Relaxed structures from a DFT study of interstitial O near the interface of SiO2 on Si3N4

They can include metastable forms and reference structures, such as a clean host or a free molecule. Learned potentials proposed many of the starting structures, and made any amorphous part.

A periodic cell (H11N81O76Si97, charge -2), relaxed in r2SCAN:
265
Lattice="11.3 0 0 0 11.3 0 0.0291 0.0511 25.4063" pbc="T T T"
O 6.299 10.147 0.123
Si 6.866 8.627 0.241
N 1.795 6.476 0.319
Si 3.213 9.729 0.292
O 10.488 10.604 0.313
O 8.994 5.919 0.359
N 10.714 7.87 0.401
Si 9.624 2.264 0.679
O 4.989 5.925 0.775
N 4.181 8.365 0.805
N 1.664 9.274 0.837
O 11.079 2.964 0.9
Si 1.141 2.024 1.048
Si 6.123 4.807 1.082
N 3.773 11.151 1.054
N 8.299 3.117 1.271
Si 3.474 3.833 1.309
Si 5.502 10.92 1.268
Si 10.006 6.635 1.409
N 6.258 1.051 1.591
O 2.555 2.537 1.638
N 5.084 3.519 1.706
N 9.249 0.882 1.811
N 6.626 7.97 1.82
Si 1.531 6.145 1.949
Si 10.608 11.141 1.883
N 11.208 5.526 1.972
Si 7.762 1.615 2.057
N 0.654 0.9 2.203
N 2.709 4.963 2.312
N 7.111 5.295 2.419
Si 5.027 8.418 2.376
Si 1.299 9.198 2.548
Si 5.507 2.161 2.716
Si 8.043 3.909 2.798
N 10.973 9.771 2.827
N 5.194 10.063 2.777
N 9.152 7.14 2.885
H 10.256 9.063 2.949
Si 3.742 11.033 2.865
Si 7.397 6.936 2.961
N 1.491 7.552 3.05
N 7.068 2.561 3.381
Si 10.984 4.644 3.435
H 3.611 6.897 3.461
N 2.361 10.205 3.458
N 4.291 1.272 3.604
N 0.874 3.439 3.712
N 9.503 3.88 3.706
N 4.409 7.474 3.675
Si 0.692 1.707 3.837
Si 2.384 4.244 3.84
H 9.7 1.848 4.16
N 10.467 1.271 4.466
Si 9.669 6.772 4.545
N 11.169 6.026 4.608
N 6.815 7.378 4.573
N 2.434 5.673 4.712
Si 1.358 6.925 4.721
N 1.947 1.133 4.872
N 3.424 3.51 4.971
Si 3.51 1.846 5.115
H 7.463 2.534 5.134
N 8.471 5.601 5.095
Si 1.889 10.702 5.084
Si 5.235 7.178 5.164
Si 9.085 4.084 5.449
N 0.345 10.376 5.691
Si 10.31 0.298 5.821
N 9.254 7.819 5.844
N 8.095 2.814 5.886
Si 7.787 6.866 5.931
H 5.618 10.675 5.936
Si 3.308 4.964 5.959
N 4.873 5.631 6.009
N 3.108 10.109 6.127
N 1.837 7.689 6.211
N 8.917 10.704 6.246
H 10.945 4.996 6.412
N 5.047 8.247 6.541
N 4.173 1.463 6.643
N 10.241 4.312 6.651
Si 3.348 8.52 6.791
Si 4.467 11.058 6.75
Si 9.235 9.133 6.902
N 10.813 0.817 7.34
N 2.243 5.127 7.329
Si 7.469 2.469 7.438
Si 5.785 5.22 7.447
N 6.987 6.539 7.39
Si 0.361 10.595 7.422
N 6.752 0.953 7.572
Si 7.822 10.975 7.642
N 6.068 3.513 7.664
Si 1.804 6.744 7.727
N 7.608 9.193 7.664
Si 6.298 8.125 7.855
N 10.689 9.262 7.955
Si 4.763 2.376 8.108
Si 10.288 3.721 8.232
N 1.636 0.082 8.306
N 0.622 3.078 8.299
N 3.163 7.623 8.305
N 8.925 2.694 8.43
N 4.291 10.501 8.358
Si 0.552 1.412 8.562
Si 1.996 4.006 8.611
N 3.35 3.098 8.824
N 4.88 5.506 8.85
N 0.492 6.846 8.864
N 8.668 11.185 9.131
Si 2.721 10.46 9.246
Si 0.133 8.484 9.269
Si 9.278 1.444 9.542
Si 4.289 6.967 9.455
N 5.628 8.062 9.497
N 10.216 4.772 9.603
H 5.159 4.866 9.583
N 4.932 1.652 9.728
Si 4.962 11.292 9.742
N 1.627 9.264 9.781
N 10.903 1.185 9.978
N 1.752 4.852 10.127
H 9.443 4.577 10.223
Si 0.239 5.668 10.184
Si 3.429 2.37 10.435
N 6.32 10.54 10.382
O 3.58 10.872 10.582
Si 7.861 11.224 10.619
N 8.282 1.617 10.94
N 1.992 1.718 10.929
N 10.819 8.625 10.872
Si 5.909 8.977 10.926
N 3.859 6.494 11.06
H 8.743 6.935 11.111
Si 2.935 5.03 11.345
Si 0.558 1.043 11.38
Si 1.105 9.204 11.408
N 3.823 3.6 11.668
N 11.152 6.204 11.827
Si 9.934 7.476 11.774
O 7.13 8.666 11.979
N 4.578 8.999 12.062
N 0.915 10.713 12.158
N 8.628 10.791 12.161
Si 8.969 1.198 12.436
Si 3.728 7.572 12.382
N 1.997 8.024 12.417
N 10.635 1.653 12.601
O 2.22 5.423 12.776
Si 1.122 6.606 12.92
O 5.719 4.713 13.035
Si 7.443 9.943 12.994
N 6.055 11.026 13.081
Si 4.553 3.562 13.228
N 9.626 8.119 13.343
Si 4.6 10.169 13.347
H 10.222 8.923 13.519
O 3.226 11.003 13.545
O 5.332 2.211 13.614
O 7.968 1.644 13.672
Si 1.627 10.747 13.696
N 4.596 6.963 13.87
Si 6.45 1.132 13.967
Si 6.006 5.951 14.016
O 7.438 6.769 14.008
Si 0.049 1.929 14.089
O 1.115 3.142 14.186
O 0.902 0.618 14.525
O 0.804 6.859 14.515
Si 8.428 7.965 14.55
O 3.577 3.767 14.585
O 1.317 9.463 14.643
N 7.608 9.476 14.663
N 4.867 9.518 14.955
O 10.234 2.201 15.219
Si 4.473 7.911 15.306
Si 2.219 3.31 15.365
O 6.203 5.168 15.441
Si 1.442 8.062 15.416
O 6.364 0.54 15.502
Si 6.304 10.194 15.634
O 2.966 7.737 15.845
O 9.124 7.795 16.006
O 2.408 1.884 16.196
O 1.519 4.365 16.456
O 5.54 7.402 16.453
Si 10.249 1.98 16.8
O 10.453 5.758 16.841
Si 6.307 6.008 16.806
O 0.741 8.249 16.867
O 0.09 0.933 17.241
O 8.759 1.53 17.18
Si 1.701 0.887 17.311
Si 9.3 6.807 17.263
O 6.229 9.965 17.263
Si 0.202 4.655 17.393
O 7.803 6.171 17.424
O 1.983 10.562 17.446
O 10.605 3.333 17.587
O 5.473 5.159 17.862
Si 1.214 9.249 18.062
O 4.72 2.775 18.376
Si 7.992 1.788 18.561
O 7.308 3.259 18.617
Si 5.863 10.769 18.619
O 2.279 1.559 18.681
O 9.714 7.511 18.685
O 4.395 0.144 18.752
O 6.84 0.72 18.761
Si 5.822 3.896 18.779
O 11.12 9.729 18.753
O 0.588 5.123 18.885
Si 3.836 1.628 19.105
O 2.095 8.376 19.154
Si 10.011 8.857 19.551
O 9.078 1.492 19.717
O 8.586 9.584 19.781
O 6.052 9.838 19.944
O 3.84 6.539 20.198
O 5.743 4.556 20.251
Si 2.508 7.46 20.448
Si 0.728 4.974 20.482
O 3.903 2.101 20.652
O 1.819 3.797 20.699
O 1.32 6.435 20.924
Si 7.39 9.838 20.861
Si 4.828 5.592 21.096
O 10.633 8.752 21.06
Si 8.983 0.991 21.25
O 10.642 4.553 21.277
Si 3.11 3.23 21.492
O 7.687 11.318 21.511
O 10.264 0.078 21.614
O 2.884 8.456 21.684
O 8.948 2.414 22.033
O 3.949 4.538 21.971
O 5.782 6.53 21.979
O 7.282 8.698 22.007
Si 10.86 9.969 22.14
O 1.14 10.274 22.363
Si 10.035 3.557 22.453
O 2.64 2.439 22.794
Si 6.806 7.396 22.877
Si 2.2 9.194 22.943
O 11.276 2.676 22.971
O 8.089 6.478 23.265
O 10.136 9.476 23.489
Si 1.394 2.927 23.672
O 9.333 4.334 23.691
O 1.441 4.61 23.727
O 1.272 8.133 23.754
O 3.674 6.545 23.983
O 3.237 9.805 24.038
Si 8.327 5.366 24.44
N 6.105 7.787 24.385
Si 2.534 5.502 24.56
H 9.525 1.826 24.714
O 1.483 1.863 24.889
O 6.909 4.772 25.005
Si 4.693 7.17 25.126
Si 9.957 9.28 25.083
O 3.351 4.234 25.159
O 8.435 8.888 25.321
Si 1.069 7.991 25.354

A periodic cell (H11N81O76Si97), relaxed in r2SCAN:
265
Lattice="11.3 0 0 0 11.3 0 0.0291 0.0511 25.4063" pbc="T T T"
O 6.309 10.15 0.119
Si 6.883 8.631 0.22
N 1.835 6.496 0.326
Si 3.226 9.743 0.296
O 10.529 10.591 0.308
O 9.012 5.911 0.36
N 10.736 7.877 0.403
Si 9.658 2.255 0.667
O 5 5.935 0.781
N 4.202 8.375 0.787
O 11.109 2.952 0.926
N 1.694 9.278 0.882
Si 1.178 2.018 1.044
Si 6.135 4.815 1.076
N 3.788 11.151 1.088
N 8.327 3.102 1.263
Si 3.501 3.842 1.31
Si 5.524 10.918 1.272
Si 10.032 6.635 1.386
N 6.287 1.044 1.605
O 2.579 2.551 1.657
N 5.108 3.522 1.714
N 9.287 0.871 1.808
N 6.643 7.969 1.804
Si 1.57 6.156 1.947
Si 10.645 11.126 1.87
N 11.248 5.536 1.954
Si 7.799 1.602 2.053
N 0.707 0.877 2.197
N 2.749 4.979 2.33
Si 5.045 8.416 2.348
N 7.131 5.294 2.417
Si 1.335 9.197 2.586
Si 5.54 2.163 2.713
Si 8.068 3.908 2.771
N 11.007 9.774 2.85
N 5.227 10.051 2.787
Si 7.416 6.94 2.931
N 9.173 7.131 2.875
H 10.293 9.059 2.945
Si 3.777 11.01 2.886
N 1.523 7.547 3.079
N 7.106 2.559 3.389
Si 11.031 4.64 3.391
H 3.662 6.858 3.431
N 2.415 10.172 3.549
N 4.324 1.258 3.607
N 0.907 3.426 3.709
N 9.545 3.896 3.669
N 4.417 7.485 3.66
Si 0.723 1.693 3.804
Si 2.416 4.231 3.833
H 9.738 1.866 4.063
N 10.48 1.282 4.413
Si 9.692 6.762 4.514
N 11.188 6.017 4.597
N 6.84 7.381 4.561
Si 1.378 6.906 4.725
N 2.418 5.629 4.755
N 1.954 1.132 4.892
N 3.49 3.501 4.951
Si 3.523 1.831 5.066
H 7.585 2.535 5.083
N 8.504 5.585 5.115
Si 5.25 7.224 5.135
Si 1.902 10.71 5.138
Si 9.192 4.093 5.397
Si 10.276 0.316 5.747
N 0.322 10.402 5.685
N 8.245 2.785 5.835
N 9.279 7.815 5.822
Si 3.357 4.948 5.949
Si 7.809 6.867 5.901
N 4.879 5.694 5.992
N 1.882 7.639 6.244
N 8.904 10.688 6.21
H 11.082 4.943 6.339
N 3.052 10.149 6.34
N 5.056 8.285 6.535
N 10.36 4.287 6.607
N 4.105 1.502 6.65
Si 3.354 8.502 6.827
Si 9.247 9.108 6.876
H 5.466 10.628 6.999
Si 4.132 11.164 7.237
N 10.672 0.857 7.293
Si 7.603 2.645 7.372
N 2.412 5.053 7.43
Si 5.814 5.318 7.397
N 7.02 6.595 7.378
Si 0.272 10.618 7.392
N 6.901 1.07 7.491
N 6.128 3.619 7.489
Si 7.912 10.963 7.636
N 7.646 9.217 7.694
Si 1.891 6.7 7.77
Si 6.314 8.162 7.838
Si 4.844 2.477 7.914
N 10.68 9.263 7.971
N 1.5 0.162 8.223
Si 10.382 3.796 8.214
N 0.716 3.085 8.313
N 3.194 7.646 8.354
Si 0.422 1.452 8.463
N 8.957 2.826 8.47
N 5.95 1.325 8.591
Si 2.164 3.898 8.698
N 4.94 5.511 8.846
N 0.625 6.885 8.946
N 3.923 10.912 8.981
N 3.541 2.88 9.052
N 8.672 11.287 9.135
Si 0.158 8.522 9.3
Si 4.318 6.965 9.468
N 5.623 8.104 9.472
Si 9.24 1.555 9.59
N 10.301 4.821 9.579
H 5.322 4.921 9.576
Si 2.332 10.96 9.594
Si 5.275 0.303 9.753
N 1.541 9.485 9.928
N 10.893 1.27 9.989
H 9.462 4.719 10.129
N 1.798 4.746 10.182
Si 0.321 5.67 10.213
N 6.401 10.537 10.342
Si 3.418 2.187 10.707
Si 7.934 11.205 10.659
N 2.098 1.035 10.777
O 4.75 1.289 10.92
N 10.766 8.551 10.876
Si 5.853 9.032 10.895
N 8.284 1.619 11.002
N 3.862 6.466 11.069
H 8.712 6.821 11.138
Si 0.423 0.856 11.421
Si 2.938 5.001 11.429
Si 0.998 9.15 11.507
Si 9.9 7.388 11.789
N 3.587 3.457 11.866
N 11.169 6.156 11.851
N 4.434 9.13 11.935
O 7.02 8.674 11.993
N 8.619 10.773 12.211
Si 3.698 7.619 12.345
N 0.727 10.62 12.304
N 1.957 7.995 12.426
Si 8.95 1.189 12.507
N 10.644 1.627 12.637
O 2.23 5.428 12.838
O 5.559 4.705 12.999
Si 1.104 6.58 12.976
Si 7.385 9.927 13.019
N 6.025 11.042 13.084
N 9.574 8.078 13.327
Si 4.542 10.218 13.333
Si 4.473 3.523 13.377
H 10.154 8.898 13.489
O 3.139 11.032 13.486
O 7.954 1.631 13.727
O 5.318 2.22 13.758
N 4.596 7.035 13.788
Si 1.565 10.706 13.791
O 7.406 6.721 13.934
Si 6.432 1.115 14.028
Si 5.952 5.949 13.961
Si 0.041 1.909 14.155
O 1.153 3.078 14.192
Si 8.374 7.912 14.538
O 0.839 0.573 14.609
O 0.76 6.838 14.55
O 3.543 3.777 14.722
O 1.362 9.408 14.708
N 7.537 9.418 14.664
N 4.79 9.539 14.927
O 10.227 2.24 15.257
Si 4.445 7.913 15.271
O 6.136 5.158 15.377
O 6.357 0.489 15.536
Si 2.173 3.281 15.456
Si 1.437 7.999 15.482
Si 6.247 10.149 15.662
O 2.967 7.637 15.839
O 9.075 7.741 15.983
O 2.359 1.849 16.253
O 5.549 7.401 16.37
O 1.436 4.335 16.492
Si 10.203 1.979 16.846
Si 6.256 5.979 16.761
O 10.399 5.731 16.86
O 0.748 8.192 16.921
O 8.707 1.518 17.163
O 0.037 0.922 17.275
Si 9.237 6.775 17.266
O 6.131 9.911 17.276
Si 1.644 0.862 17.379
O 7.744 6.125 17.391
Si 0.136 4.642 17.453
O 1.934 10.54 17.471
O 10.544 3.318 17.657
O 5.39 5.135 17.79
Si 1.184 9.227 18.109
O 4.638 2.765 18.354
Si 7.924 1.774 18.543
O 7.228 3.239 18.559
Si 5.801 10.742 18.635
O 6.79 0.685 18.724
O 2.221 1.534 18.742
Si 5.749 3.886 18.736
O 9.635 7.501 18.675
O 11.069 9.702 18.747
O 4.34 0.129 18.762
O 0.552 5.14 18.919
Si 3.791 1.615 19.125
O 2.076 8.385 19.2
Si 9.953 8.842 19.548
O 9.007 1.504 19.706
O 8.54 9.589 19.766
O 6.007 9.828 19.965
O 5.709 4.569 20.195
O 3.836 6.554 20.212
Si 0.728 4.981 20.515
Si 2.507 7.465 20.486
O 3.909 2.101 20.661
O 1.829 3.808 20.707
Si 7.359 9.841 20.864
O 1.321 6.438 20.962
Si 4.83 5.595 21.087
O 10.586 8.736 21.052
Si 8.954 0.99 21.238
O 10.647 4.549 21.305
Si 3.122 3.237 21.497
O 7.657 11.321 21.509
O 10.237 0.067 21.576
O 2.897 8.464 21.714
O 8.954 2.403 22.037
O 3.967 4.54 21.976
O 5.808 6.51 21.968
O 7.286 8.696 22.007
Si 10.838 9.965 22.113
O 1.119 10.27 22.334
Si 10.039 3.54 22.464
O 2.653 2.447 22.8
Si 6.824 7.386 22.863
Si 2.194 9.225 22.946
O 11.283 2.665 22.989
O 8.109 6.474 23.266
O 10.131 9.482 23.479
Si 1.405 2.927 23.672
O 9.34 4.311 23.71
O 1.448 4.611 23.744
O 1.282 8.169 23.78
O 3.69 6.545 23.974
O 3.219 9.853 24.049
Si 8.342 5.36 24.435
N 6.124 7.783 24.376
Si 2.55 5.506 24.556
H 9.571 1.809 24.706
O 1.515 1.863 24.892
O 6.924 4.774 25.011
Si 4.71 7.171 25.111
Si 9.974 9.278 25.067
O 3.369 4.244 25.167
O 8.456 8.895 25.338
Si 1.094 8.008 25.372

A periodic cell (H11N81O76Si97), relaxed in r2SCAN:
265
Lattice="11.3 0 0 0 11.3 0 0.0291 0.0511 25.4063" pbc="T T T"
O 6.314 10.14 0.125
Si 6.883 8.619 0.233
N 1.816 6.476 0.333
Si 3.224 9.735 0.303
O 10.525 10.58 0.312
O 9.003 5.906 0.362
N 10.732 7.861 0.418
Si 9.653 2.247 0.669
O 4.998 5.928 0.787
N 4.201 8.369 0.803
O 11.106 2.939 0.925
N 1.689 9.265 0.877
Si 1.176 2.007 1.042
Si 6.132 4.806 1.076
N 3.791 11.147 1.086
N 8.323 3.095 1.265
Si 3.494 3.831 1.311
Si 5.526 10.911 1.271
Si 10.025 6.612 1.398
N 6.283 1.041 1.598
O 2.578 2.535 1.656
N 5.102 3.514 1.714
N 9.283 0.863 1.811
N 6.644 7.96 1.82
Si 10.642 11.119 1.874
N 11.227 5.503 1.977
Si 1.547 6.132 1.953
Si 7.794 1.594 2.052
N 0.705 0.869 2.2
N 2.737 4.964 2.329
N 7.126 5.281 2.42
Si 5.048 8.413 2.364
Si 1.326 9.183 2.577
Si 5.538 2.157 2.711
Si 8.059 3.892 2.777
N 5.23 10.052 2.79
Si 7.414 6.922 2.944
N 9.17 7.097 2.893
N 11.003 9.765 2.851
Si 3.781 11.014 2.882
H 10.289 9.051 2.957
N 1.499 7.533 3.078
N 7.098 2.547 3.389
Si 11.01 4.599 3.422
H 3.648 6.879 3.462
N 2.416 10.166 3.516
N 4.333 1.258 3.627
N 0.908 3.41 3.722
N 9.521 3.837 3.702
N 4.425 7.483 3.682
Si 0.737 1.68 3.813
Si 2.41 4.232 3.838
H 9.747 1.829 4.063
N 10.494 1.258 4.425
Si 9.681 6.689 4.524
N 11.186 5.97 4.619
N 6.853 7.365 4.58
N 2.428 5.641 4.746
Si 1.362 6.896 4.725
N 1.984 1.127 4.895
N 3.481 3.516 4.961
Si 3.547 1.857 5.094
H 7.478 2.432 5.14
N 8.464 5.522 5.114
Si 1.915 10.7 5.096
Si 5.264 7.208 5.154
Si 9.081 3.992 5.426
N 0.357 10.387 5.665
Si 10.315 0.28 5.755
N 9.306 7.735 5.846
N 8.125 2.672 5.904
Si 7.814 6.818 5.92
Si 3.343 4.959 5.958
N 4.883 5.673 6.02
N 1.877 7.65 6.227
N 8.973 10.625 6.232
H 10.946 4.916 6.326
N 3.046 10.124 6.286
H 5.468 10.663 6.507
N 10.251 4.236 6.612
N 5.084 8.274 6.551
N 4.139 1.559 6.702
Si 3.37 8.494 6.806
Si 9.339 9.043 6.881
Si 4.203 11.163 7.024
N 10.753 0.836 7.288
N 2.361 5.094 7.418
Si 5.818 5.258 7.419
N 7.027 6.538 7.396
Si 0.385 10.628 7.373
Si 7.492 2.457 7.471
N 6.078 3.53 7.537
N 6.853 0.81 7.74
N 7.735 9.133 7.727
Si 8.038 10.868 7.692
Si 1.869 6.734 7.756
Si 6.356 8.124 7.849
N 10.796 9.265 7.942
Si 4.714 2.559 8.103
N 1.621 0.205 8.198
Si 10.289 3.772 8.221
N 0.632 3.127 8.3
N 3.195 7.654 8.333
Si 0.497 1.469 8.441
N 8.925 2.723 8.47
Si 2.03 3.985 8.693
N 4.189 10.988 8.77
N 4.947 5.507 8.865
N 0.62 6.925 8.95
Si 5.776 0.344 9.129
N 3.342 2.977 9.053
N 8.866 11.182 9.169
Si 0.266 8.584 9.296
Si 4.321 6.982 9.453
N 5.624 8.133 9.46
Si 2.56 11.005 9.52
Si 9.344 1.492 9.588
N 5.61 1.965 9.569
N 10.234 4.837 9.564
H 5.329 4.947 9.62
N 1.7 9.545 9.908
N 11.007 1.279 9.982
H 9.35 4.867 10.052
N 1.71 4.797 10.198
Si 0.247 5.718 10.204
N 6.493 10.613 10.242
O 4.803 1.541 10.733
Si 3.355 2.299 10.684
Si 8.054 11.164 10.668
N 2.214 1.013 10.775
Si 5.844 9.147 10.832
N 10.871 8.674 10.861
N 8.385 1.578 10.982
N 3.834 6.503 11.049
H 8.755 7.039 11.015
Si 0.512 0.858 11.413
Si 2.876 5.064 11.425
Si 1.114 9.225 11.486
Si 9.932 7.538 11.741
N 11.135 6.255 11.83
N 3.528 3.53 11.874
O 7 8.758 11.941
N 4.432 9.2 11.892
Si 3.724 7.67 12.318
N 0.804 10.662 12.315
N 8.666 10.773 12.25
N 1.993 8.048 12.43
Si 9.006 1.198 12.507
N 10.703 1.636 12.626
O 2.18 5.485 12.839
O 5.565 4.748 12.962
Si 1.083 6.66 12.961
Si 7.383 9.963 13.008
N 6.038 11.093 13.035
N 9.582 8.178 13.293
Si 4.557 10.272 13.302
Si 4.471 3.578 13.353
H 10.124 9.023 13.456
O 3.182 11.12 13.493
O 7.974 1.672 13.689
O 5.326 2.268 13.702
N 4.628 7.084 13.749
Si 1.618 10.76 13.809
Si 5.981 5.992 13.915
O 7.436 6.764 13.877
Si 6.445 1.166 13.982
Si 0.07 1.935 14.151
O 1.172 3.112 14.198
O 0.739 6.92 14.535
Si 8.389 7.959 14.504
O 0.867 0.606 14.629
O 3.564 3.821 14.716
N 7.528 9.45 14.65
O 1.44 9.461 14.723
N 4.795 9.577 14.895
O 10.236 2.255 15.237
Si 4.463 7.946 15.239
O 6.169 5.205 15.333
O 6.359 0.532 15.49
Si 2.196 3.322 15.457
Si 1.464 8.042 15.475
Si 6.244 10.194 15.639
O 2.99 7.638 15.808
O 9.098 7.773 15.944
O 2.385 1.891 16.257
O 5.568 7.434 16.34
O 1.458 4.375 16.492
Si 6.279 6.012 16.725
Si 10.212 2.012 16.829
O 10.428 5.777 16.84
O 0.779 8.236 16.917
O 8.72 1.545 17.159
Si 9.258 6.815 17.235
O 0.053 0.968 17.273
O 6.126 9.958 17.252
Si 1.66 0.905 17.379
Si 0.148 4.678 17.441
O 7.766 6.162 17.357
O 1.946 10.582 17.48
O 10.543 3.362 17.626
O 5.424 5.152 17.752
Si 1.196 9.267 18.112
O 4.656 2.795 18.346
Si 7.941 1.795 18.543
O 7.248 3.262 18.566
O 9.646 7.539 18.647
Si 5.807 10.772 18.625
O 6.803 0.71 18.716
O 2.234 1.576 18.743
Si 5.769 3.916 18.72
O 11.077 9.736 18.746
O 4.349 0.162 18.759
O 0.55 5.159 18.917
Si 3.806 1.65 19.12
O 2.078 8.418 19.206
Si 9.96 8.868 19.54
O 9.022 1.509 19.704
O 8.544 9.604 19.768
O 6.013 9.845 19.946
O 5.713 4.61 20.173
O 3.831 6.575 20.203
Si 0.727 4.997 20.513
Si 2.503 7.485 20.485
O 3.925 2.132 20.657
O 1.832 3.828 20.705
Si 7.357 9.853 20.86
O 1.318 6.457 20.957
O 10.59 8.747 21.045
Si 4.828 5.618 21.077
Si 8.954 0.997 21.238
O 10.649 4.56 21.304
Si 3.125 3.257 21.494
O 7.651 11.335 21.503
O 10.229 0.068 21.594
O 2.895 8.473 21.72
O 8.953 2.413 22.032
O 3.973 4.559 21.969
O 5.798 6.533 21.966
O 7.276 8.711 22.008
Si 10.832 9.964 22.123
O 1.112 10.27 22.353
Si 10.04 3.549 22.46
O 2.655 2.458 22.792
Si 6.818 7.398 22.866
O 11.282 2.669 22.985
Si 2.189 9.221 22.957
O 8.1 6.479 23.266
O 10.127 9.463 23.485
Si 1.404 2.927 23.667
O 9.338 4.318 23.706
O 1.447 4.611 23.742
O 1.28 8.156 23.783
O 3.683 6.545 23.988
O 3.22 9.843 24.057
Si 8.335 5.361 24.432
N 6.12 7.779 24.384
Si 2.546 5.501 24.562
H 9.564 1.803 24.707
O 1.514 1.861 24.887
O 6.919 4.769 25.009
Si 4.708 7.167 25.122
Si 9.972 9.264 25.076
O 3.365 4.237 25.168
O 8.455 8.88 25.348
Si 1.088 7.992 25.375
